Relaxed structures from a DFT study of the (302)[010] symmetric tilt grain boundary in rutile TiO2

They can include metastable forms and reference structures, such as a clean host or a free molecule. Learned potentials proposed many of the starting structures, and made any amorphous part.

One form of the boundary (116 O and 58 Ti atoms), relaxed in r2SCAN:
174
Lattice="4.5963 0 0 0 12.7667 0 1.0164 5.6676 32.004" pbc="T T T"
Ti 2.298 0 0
O 3.667 8.44 0.063
O 1.372 1.646 0.46
Ti 0.049 10.068 0.497
O 3.24 5.758 0.573
O 0.92 11.733 1.007
O 3.653 3.076 1.114
Ti 2.271 7.44 1.066
Ti 4.589 4.77 1.57
O 1.35 9.025 1.557
O 3.222 0.382 1.662
O 0.974 6.342 2.078
Ti 2.253 2.004 2.151
O 3.667 10.475 2.216
O 1.323 3.638 2.587
O 3.327 7.833 2.69
Ti 4.574 12.094 2.658
O 0.937 0.956 3.163
O 3.563 5.171 3.175
Ti 2.371 9.5 3.267
O 3.301 2.435 3.733
Ti 4.625 6.949 3.727
O 1.321 11.05 3.696
Ti 2.295 4.264 4.119
O 1.238 8.203 4.299
O 3.551 12.522 4.304
O 1.043 5.509 4.711
Ti 4.469 1.4 4.756
O 3.178 9.744 4.91
O 1.242 2.755 5.265
O 3.605 7.027 5.39
Ti 2.197 11.548 5.376
O 3.345 4.234 5.788
O 1.08 12.885 5.89
Ti 2.252 8.34 6.11
Ti 4.517 5.589 6.378
O 1.184 9.994 6.376
O 3.685 1.688 6.532
Ti 2.158 2.949 6.773
O 3.424 11.749 6.87
O 1.255 7.091 7.041
O 1.247 4.538 7.253
Ti 4.366 10.403 7.527
O 3.228 8.847 7.676
Ti 4.79 13.364 7.741
O 3.659 5.808 8.019
O 1.464 1.837 8.102
O 1.021 11.756 8.347
Ti 1.973 5.931 8.529
O 3.821 10.502 9.351
O 4.026 13.285 9.494
O 1.632 4.617 9.718
Ti 2.752 9.087 9.81
O 2.019 7.304 9.861
O 3.842 3.101 10.205
Ti 0.469 11.814 10.229
O 1.407 9.997 10.562
Ti 2.92 14.453 10.78
O 4.108 5.823 10.891
Ti 0.466 4.238 11.028
O 1.873 12.689 11.055
O 3.698 8.573 11.288
O 1.467 2.562 11.65
Ti 2.835 6.774 11.648
O 4.173 11.277 11.835
O 1.853 5.264 12.288
O 3.761 13.937 12.291
Ti 0.461 9.6 12.376
O 1.365 7.949 12.698
Ti 2.751 12.247 12.832
O 4.183 3.834 12.922
O 1.89 10.621 13.232
Ti 0.56 15.048 13.332
O 3.696 6.555 13.441
Ti 2.84 4.876 13.827
O 1.419 13.299 13.752
O 4.202 9.23 13.969
O 1.897 3.216 14.335
Ti 0.539 7.492 14.339
O 3.695 11.915 14.458
O 1.415 5.893 14.895
Ti 2.791 10.295 15.032
O 4.195 14.586 14.994
O 1.916 8.572 15.372
Ti 0.517 12.966 15.465
O 3.716 4.495 15.591
O 1.407 11.254 15.899
Ti 2.806 2.834 16.002
O 4.206 7.18 16.105
O 1.897 13.939 16.413
Ti 5.095 5.468 16.539
O 3.696 9.863 16.632
O 1.417 3.848 17.01
Ti 2.822 8.14 16.972
O 4.197 12.541 17.109
O 1.918 6.52 17.546
Ti 5.073 10.942 17.665
O 3.716 15.219 17.669
O 1.41 9.204 18.035
Ti 2.773 13.558 18.177
O 4.194 5.135 18.252
O 1.917 11.879 18.563
Ti 5.053 3.387 18.672
O 3.723 7.813 18.772
O 1.43 14.6 19.082
Ti 2.862 6.188 19.172
O 4.248 10.485 19.306
Ti 5.151 8.834 19.628
O 1.851 4.497 19.713
O 3.759 13.17 19.716
O 1.44 7.157 20.169
Ti 2.777 11.66 20.356
O 4.146 15.872 20.354
O 1.914 9.861 20.716
O 3.739 5.745 20.949
Ti 5.147 14.197 20.976
O 1.505 12.612 21.113
Ti 2.693 3.981 21.224
O 4.206 8.437 21.442
Ti 5.144 6.62 21.775
O 1.771 15.333 21.799
O 3.594 11.13 22.143
Ti 2.861 9.348 22.194
O 3.98 13.817 22.286
O 1.586 5.15 22.51
O 1.791 7.933 22.653
Ti 3.64 12.503 23.475
O 4.591 6.679 23.656
O 4.149 16.597 23.902
O 1.954 12.626 23.985
Ti 0.822 5.07 24.263
O 2.385 9.587 24.328
Ti 1.246 8.032 24.477
O 4.365 13.897 24.751
O 4.358 11.343 24.963
O 2.189 6.685 25.134
Ti 3.454 15.486 25.231
O 1.928 16.747 25.472
O 4.429 8.44 25.628
Ti 1.096 12.845 25.626
Ti 3.361 10.095 25.894
O 4.533 5.549 26.114
O 2.267 14.2 26.216
Ti 3.416 6.886 26.628
O 2.008 11.407 26.614
O 4.371 15.679 26.739
O 2.435 8.69 27.094
Ti 1.144 17.034 27.248
O 4.57 12.926 27.293
O 2.062 5.913 27.7
O 4.375 10.231 27.705
Ti 3.318 14.17 27.885
O 4.292 7.384 28.308
Ti 0.988 11.486 28.277
O 2.312 16 28.271
Ti 3.242 8.935 28.737
O 2.05 13.263 28.829
O 4.676 17.479 28.841
Ti 1.039 6.34 29.346
O 2.286 10.602 29.314
O 4.29 14.797 29.417
O 1.945 7.959 29.788
O 4.638 12.092 29.926
Ti 3.36 16.43 29.853
O 2.391 18.052 30.342
O 4.263 9.409 30.447
Ti 1.024 13.664 30.434
Ti 3.342 10.994 30.938
O 1.959 15.359 30.89
O 4.693 6.701 30.997
O 2.373 12.676 31.431
Ti 5.564 8.366 31.507
O 4.241 16.789 31.544
O 1.946 9.994 31.941

One form of the boundary (112 O and 56 Ti atoms), relaxed in r2SCAN:
168
Lattice="4.5963 0 0 0 12.7667 0 0.7436 -3.112 30.9492" pbc="T T T"
Ti 0 0 0
O 3.2 8.435 0.093
O 0.908 1.644 0.474
Ti 2.374 10.164 0.452
O 3.677 5.75 0.598
O 1.383 11.768 0.978
Ti 0.096 7.397 1.111
O 3.19 3.048 1.173
Ti 2.303 4.726 1.499
O 0.898 9.065 1.488
O 3.657 0.378 1.689
O 1.404 6.369 2.091
O 3.184 10.478 2.198
Ti 4.474 2.003 2.298
O 0.914 3.68 2.552
O 3.702 7.777 2.732
Ti 2.186 12.189 2.679
Ti 4.532 9.517 3.087
O 1.327 1 3.23
O 3.289 5.105 3.219
O 0.883 11.102 3.583
Ti 2.456 6.668 3.751
O 3.705 2.445 3.899
O 1.382 8.369 4.138
Ti 0.16 4.172 4.185
O 3.233 -0.215 4.352
O 1.084 5.727 4.796
O 3.668 9.788 4.827
Ti 2.202 1.297 5.063
O 1.36 3.035 5.2
Ti 4.461 11.46 5.317
O 3.353 7.216 5.436
Ti 2.162 8.81 5.658
O 3.692 4.646 5.778
O 1.093 0.087 5.958
O 1.32 10.38 6.114
Ti 4.697 6.371 6.55
Ti 2.434 3.79 6.631
O 2.783 1.838 6.776
O 1.211 7.705 6.9
O 3.608 11.564 6.977
O 1.177 4.89 7.404
Ti 1.905 11.667 7.476
O 3.464 3.592 8.255
O 3.891 6.223 8.347
O 1.505 10.334 8.618
Ti 2.608 2.01 8.834
O 1.887 0.238 8.852
Ti 0.235 4.754 9.139
O 3.712 8.792 9.136
O 1.174 2.909 9.458
Ti 2.784 7.379 9.709
O 3.981 11.507 9.83
Ti 0.348 9.929 9.943
O 1.703 5.612 10.028
O 3.564 1.505 10.284
Ti 2.715 -0.316 10.617
O 1.342 8.257 10.576
O 4.035 4.216 10.787
O 3.631 6.854 11.209
O 1.724 10.945 11.213
Ti 0.333 2.55 11.325
O 1.232 0.887 11.641
Ti 2.561 5.198 11.734
O 4.054 9.522 11.845
O 1.759 3.553 12.165
Ti 0.435 7.99 12.293
O 3.562 -0.526 12.384
O 1.284 6.224 12.717
Ti 2.706 10.54 12.763
O 4.063 2.169 12.915
Ti 0.415 0.417 13.267
O 1.77 8.901 13.27
O 3.555 4.851 13.419
O 1.277 -1.179 13.806
O 4.071 7.515 13.937
Ti 2.681 3.204 13.968
O 1.772 1.511 14.314
Ti 4.896 5.882 14.382
O 3.578 10.192 14.512
O 1.269 4.179 14.853
O 4.062 0.112 15.027
Ti 2.668 8.601 15.023
O 1.772 6.856 15.384
Ti 0.372 -1.556 15.475
O 3.568 2.798 15.566
Ti 2.672 1.054 15.926
O 1.278 9.542 15.922
O 4.071 5.476 16.096
O 1.761 -0.537 16.437
Ti 0.444 3.772 16.567
O 3.568 8.144 16.635
O 1.269 2.139 17.012
Ti 2.659 6.451 16.982
O 4.063 10.833 17.143
O 1.785 4.804 17.53
O 3.57 0.753 17.679
Ti 4.925 9.238 17.683
O 1.277 7.486 18.034
Ti 2.634 -0.886 18.186
O 4.056 3.43 18.232
O 1.778 10.181 18.566
Ti 4.905 1.665 18.657
O 3.581 6.102 18.784
O 1.286 0.132 19.104
Ti 2.779 4.457 19.215
O 4.108 8.768 19.308
Ti 5.007 7.105 19.624
O 3.616 -1.291 19.736
O 1.709 2.8 19.74
O 1.305 5.439 20.163
Ti 2.625 9.971 20.332
O 3.998 1.398 20.373
O 1.776 8.149 20.665
O 3.637 4.043 20.922
Ti 4.992 -0.274 21.006
O 1.359 -1.852 21.119
Ti 2.556 2.276 21.24
O 4.166 6.745 21.491
O 1.628 0.862 21.813
Ti 5.105 4.901 21.81
Ti 2.732 7.645 22.115
O 3.452 9.417 22.097
O 3.835 -0.68 22.331
O 1.449 3.432 22.602
O 1.876 6.062 22.694
Ti 3.435 -2.012 23.473
O 4.163 4.765 23.545
O 1.732 -1.91 23.972
O 4.129 1.95 24.049
O 2.556 7.817 24.173
Ti 2.905 5.864 24.319
Ti 0.643 3.283 24.399
O 4.02 -0.725 24.835
O 4.247 9.568 24.991
O 1.648 5.008 25.171
Ti 3.178 0.844 25.291
O 1.987 2.439 25.513
Ti 0.879 -1.805 25.632
O 3.979 6.619 25.749
Ti 3.138 8.357 25.886
O 1.672 -0.134 26.122
O 4.256 3.928 26.153
O 2.107 9.87 26.597
O 3.957 1.286 26.811
Ti 5.18 5.482 26.764
O 1.635 7.21 27.05
Ti 2.884 2.987 27.198
O 4.457 -1.448 27.367
O 2.051 4.549 27.731
O 4.013 8.654 27.719
Ti 0.808 0.137 27.863
O 1.638 1.878 28.217
Ti 3.154 -2.534 28.27
O 4.426 5.975 28.397
Ti 0.866 7.651 28.651
O 2.156 -0.824 28.751
O 3.936 3.285 28.859
O 1.683 9.277 29.26
Ti 3.037 4.928 29.45
O 4.442 0.59 29.461
Ti 5.244 2.258 29.839
O 2.15 6.607 29.776
O 3.957 -2.113 29.972
O 1.663 3.905 30.351
Ti 2.966 -0.509 30.497
O 4.431 8.011 30.476
O 2.14 1.22 30.856

One form of the boundary (116 O and 58 Ti atoms), relaxed in r2SCAN:
174
Lattice="4.5963 0 0 0 12.7667 0 0.829 6.1784 31.993" pbc="T T T"
Ti 2.298 0 0
O 3.667 8.444 0.034
Ti 4.581 10.142 0.435
O 1.368 1.64 0.476
O 3.242 5.755 0.586
Ti 2.257 7.444 1.04
O 0.926 11.743 0.985
O 3.666 3.071 1.156
O 1.361 9.019 1.531
Ti 4.576 4.73 1.57
O 3.223 0.383 1.67
O 0.98 6.335 2.084
O 3.674 10.486 2.176
Ti 2.289 1.993 2.294
O 1.331 3.636 2.633
Ti 4.587 12.177 2.642
O 3.34 7.827 2.665
Ti 2.403 9.48 3.144
O 0.927 0.966 3.183
O 3.564 5.164 3.214
O 1.319 11.036 3.625
Ti 4.678 6.948 3.694
O 3.259 2.423 3.819
Ti 2.315 4.249 4.144
O 1.253 8.211 4.285
O 3.581 12.496 4.295
O 1.042 5.516 4.745
O 3.186 9.76 4.839
Ti 4.502 1.307 5.021
Ti 2.181 11.502 5.224
O 1.139 2.78 5.422
O 3.612 7.062 5.377
O 1.17 12.895 5.84
O 3.325 4.254 5.881
Ti 2.33 8.4 6.043
O 1.215 10.063 6.345
Ti 4.52 5.67 6.385
O 3.434 1.593 6.546
O 3.376 11.751 6.823
Ti 2.13 3.093 6.875
O 1.264 7.196 7.011
O 1.219 4.661 7.342
Ti 4.453 10.504 7.5
O 3.312 8.993 7.589
O 3.641 5.976 8.017
Ti 2.581 13.163 7.977
O 1.809 2.016 8.435
O 1.251 11.928 8.447
Ti 1.968 6.152 8.525
O 3.901 10.633 9.288
O 3.706 13.298 9.454
O 1.582 4.884 9.769
O 1.974 7.572 9.827
Ti 2.721 9.318 9.843
O 3.82 3.304 10.188
Ti 0.4 12.035 10.222
O 1.4 10.251 10.625
Ti 2.771 14.749 10.663
O 3.999 6.053 10.885
Ti 0.402 4.508 11.044
O 1.687 12.962 11.094
O 3.644 8.796 11.303
O 1.398 2.831 11.654
Ti 2.754 7.023 11.672
O 4.054 11.488 11.8
O 3.667 14.17 12.21
O 1.742 5.525 12.305
Ti 0.417 9.883 12.399
O 1.288 8.2 12.703
Ti 2.694 12.559 12.818
O 4.075 4.071 12.912
O 1.797 10.894 13.245
Ti 0.436 15.274 13.306
O 3.611 6.796 13.434
Ti 2.733 5.104 13.832
O 1.342 13.562 13.751
O 4.117 9.48 13.976
O 1.786 3.469 14.336
Ti 0.446 7.751 14.334
O 3.619 12.171 14.437
O 1.328 6.149 14.903
Ti 2.7 10.546 15.015
O 4.089 14.831 14.968
O 1.824 8.83 15.366
Ti 0.427 13.213 15.464
O 3.626 4.742 15.581
O 1.322 11.518 15.894
Ti 2.713 3.089 15.997
O 4.103 7.428 16.099
O 1.799 14.203 16.412
Ti 4.998 5.732 16.529
O 3.601 10.116 16.627
O 1.336 4.114 17.025
Ti 2.725 8.399 16.978
O 4.097 12.796 17.09
O 1.807 6.774 17.556
Ti 4.98 11.194 17.659
O 3.639 15.476 17.658
O 1.308 9.466 18.017
O 4.084 5.383 18.242
Ti 2.692 13.841 18.161
O 1.814 12.15 18.559
Ti 4.989 3.671 18.687
O 3.629 8.051 18.748
O 1.35 14.874 19.081
Ti 2.731 6.386 19.175
O 4.137 10.745 19.29
Ti 5.008 9.062 19.595
O 3.684 13.42 19.688
O 1.758 4.775 19.783
O 1.372 7.457 20.193
Ti 2.672 11.922 20.321
O 4.027 16.114 20.339
O 1.781 10.149 20.69
O 3.738 5.983 20.899
Ti 5.023 14.438 20.949
O 1.427 12.892 21.108
Ti 2.655 4.196 21.33
O 4.025 8.694 21.368
Ti 5.026 6.91 21.771
O 1.605 15.641 21.805
Ti 2.704 9.627 22.15
O 3.451 11.373 22.166
O 3.843 14.061 22.224
O 1.72 5.648 22.539
O 1.525 8.312 22.705
O 4.174 7.017 23.546
Ti 3.457 12.793 23.468
O 3.616 16.929 23.558
Ti 2.844 5.782 24.016
O 1.784 12.969 23.976
O 2.113 9.952 24.404
Ti 0.972 8.441 24.493
O 4.207 14.284 24.651
O 4.161 11.749 24.982
Ti 3.295 15.852 25.118
O 2.049 7.194 25.17
O 1.992 17.352 25.447
O 4.21 8.882 25.648
Ti 0.906 13.276 25.608
Ti 3.096 10.545 25.95
O 2.1 14.691 26.112
O 4.256 6.05 26.153
O 1.813 11.883 26.616
O 4.286 16.165 26.571
Ti 3.244 7.443 26.769
Ti 0.923 17.638 26.972
O 2.239 9.185 27.154
O 4.384 13.429 27.248
O 1.844 6.449 27.698
O 4.172 10.734 27.708
Ti 3.11 14.696 27.849
O 2.166 16.522 28.174
Ti 0.747 11.997 28.299
O 4.106 7.909 28.368
Ti 3.022 9.465 28.849
O 1.861 13.781 28.779
O 4.499 17.979 28.81
O 2.085 11.118 29.328
Ti 0.839 6.768 29.351
O 4.094 15.309 29.36
Ti 3.137 16.952 29.699
O 1.751 8.459 29.817
O 4.445 12.61 29.909
O 2.203 18.562 30.323
Ti 0.849 14.215 30.423
O 4.065 9.926 30.462
O 1.759 15.874 30.837
O 4.5 7.202 31.008
Ti 3.169 11.501 30.953
O 2.183 13.19 31.407
O 4.057 17.305 31.517
Ti 0.845 8.803 31.558
O 1.758 10.501 31.96

One form of the boundary (116 O and 58 Ti atoms), relaxed in r2SCAN:
174
Lattice="4.5963 0 0 0 12.7667 0 1.2885 -4.6111 31.5266" pbc="T T T"
O 1.37 2.051 0.031
Ti 0 6.383 0
Ti 2.303 3.646 0.54
O 3.697 8.05 0.475
O 0.921 12.137 0.613
Ti 4.586 1.037 0.988
O 3.195 5.364 0.952
O 1.369 9.455 1.163
O 3.653 2.657 1.5
O 0.907 6.761 1.691
Ti 2.332 11.102 1.713
O 3.227 -0.019 2.039
Ti 4.6 8.49 2.101
O 1.391 4.079 2.186
Ti 2.278 5.731 2.598
O 0.93 1.42 2.698
O 3.632 10.036 2.674
O 3.241 7.378 3.127
Ti 4.598 3.038 3.236
O 1.289 11.518 3.249
O 3.679 4.684 3.559
Ti 2.342 0.6 3.671
O 1.01 8.838 3.817
O 3.248 2.093 4.233
O 1.395 6.102 4.349
Ti 4.706 10.605 4.384
Ti 2.352 7.902 4.681
O 3.474 12.011 4.665
O 0.867 3.367 4.879
Ti 4.619 5.115 5.186
O 1.473 0.811 5.365
O 3.585 9.099 5.484
O 3.566 6.642 5.756
O 1.191 10.765 5.871
Ti 2.231 2.465 6.141
Ti 2.391 -0.679 6.297
O 3.072 4.172 6.264
O 1.426 7.658 6.576
O 0.72 5.05 6.9
O 3.412 1.248 6.992
Ti 4.371 8.193 7.006
Ti 2.353 5.745 7.086
O 3.611 11.162 7.191
O 1.508 -0.158 7.945
O 1.679 2.649 8.058
O 3.709 6.859 8.165
Ti 4.9 11.338 8.438
O 4.651 9.335 8.534
Ti 2.821 1.303 8.782
O 1.926 5.321 8.948
O 3.788 -0.404 9.434
Ti 0.765 3.905 9.476
O 4.192 2.251 9.71
O 2.077 8.135 9.705
Ti 3.028 6.621 9.941
O 1.438 10.85 10.047
Ti 0.736 9.103 10.349
O 4.024 4.862 10.374
O 1.882 0.77 10.474
O 1.615 3.393 10.932
O 4.386 7.498 10.931
Ti 2.743 -0.907 10.987
O 3.749 10.205 11.367
Ti 0.505 1.69 11.45
O 2.06 6.1 11.609
O 4.258 0.129 11.975
Ti 3.056 4.532 12.081
O 1.522 8.827 12.2
O 3.844 2.803 12.455
Ti 0.733 7.175 12.607
O 2.015 -1.265 12.697
O 4.348 5.484 13.044
Ti 3.011 9.804 13.032
O 1.511 1.418 13.124
O 3.846 8.149 13.56
Ti 0.607 -0.255 13.653
O 2.044 4.088 13.684
O 4.348 -1.935 14.065
Ti 2.857 2.415 14.118
O 1.569 6.762 14.285
O 3.823 0.757 14.593
Ti 0.644 5.121 14.769
O 2.057 9.453 14.822
O 4.327 3.445 15.135
Ti 2.93 7.837 15.248
O 1.519 -0.623 15.319
O 3.871 6.111 15.714
Ti 0.644 -2.306 15.763
O 2.013 2.044 15.812
O 4.366 8.779 16.208
Ti 2.955 0.319 16.278
O 1.558 4.71 16.392
O 3.828 -1.297 16.705
Ti 5.241 3.035 16.757
O 2.062 7.398 16.933
O 4.316 1.394 17.242
Ti 3.028 5.741 17.409
O 1.537 10.091 17.461
O 3.841 4.068 17.843
Ti 5.278 8.411 17.873
O 2.038 0.006 17.967
O 4.374 6.737 18.402
Ti 2.874 -1.648 18.495
O 1.537 2.671 18.483
O 3.869 9.42 18.829
Ti 5.152 0.98 18.919
O 2.041 5.353 19.072
O 4.363 -0.672 19.327
Ti 2.829 3.624 19.445
O 1.627 8.027 19.551
O 3.824 2.055 19.917
Ti 5.38 6.466 20.076
O 2.135 -2.049 20.159
Ti 3.142 9.063 20.539
O 1.498 0.657 20.596
O 4.269 4.762 20.595
O 4.003 7.385 21.052
Ti 5.149 -0.948 21.178
O 1.86 3.294 21.153
O 4.447 -2.695 21.48
Ti 2.857 1.534 21.586
O 3.808 0.021 21.821
O 1.693 5.904 21.817
Ti 5.12 4.25 22.05
O 2.096 8.56 22.093
O 3.959 2.835 22.578
Ti 3.064 6.852 22.744
O 1.234 -1.179 22.992
Ti 0.985 -3.183 23.088
O 2.176 1.297 23.362
O 4.206 5.507 23.469
O 4.377 8.313 23.581
O 2.274 -3.006 24.336
Ti 3.532 2.41 24.44
Ti 1.513 -0.037 24.521
O 2.473 6.908 24.535
O 5.164 3.106 24.627
O 4.459 0.498 24.951
Ti 3.494 8.834 25.23
O 2.813 3.983 25.262
Ti 3.654 5.69 25.386
O 4.694 -2.609 25.655
O 2.319 1.513 25.771
O 2.3 -0.944 26.043
O 4.412 7.344 26.162
Ti 1.266 3.04 26.341
O 5.018 4.789 26.647
Ti 3.533 0.254 26.846
O 2.411 -3.855 26.862
Ti 1.179 -2.449 27.143
O 4.49 2.054 27.178
O 2.637 6.062 27.294
O 4.875 -0.683 27.71
Ti 3.543 7.555 27.856
O 2.205 3.472 27.968
O 4.596 -3.362 28.277
Ti 1.287 5.118 28.291
O 2.644 0.778 28.399
O 4.955 6.736 28.828
O 2.253 -1.881 28.852
Ti 3.607 2.425 28.929
O 4.494 4.076 29.341
Ti 1.285 -0.334 29.425
O 2.658 8.174 29.488
Ti 3.553 -2.947 29.813
O 4.978 1.394 29.835
O 2.232 5.498 30.026
O 4.516 -1.3 30.363
Ti 1.299 7.118 30.539
O 2.69 2.792 30.574
O 4.964 -3.981 30.914
Ti 3.582 4.509 30.987
O 2.188 0.105 31.052
O 4.515 6.105 31.495
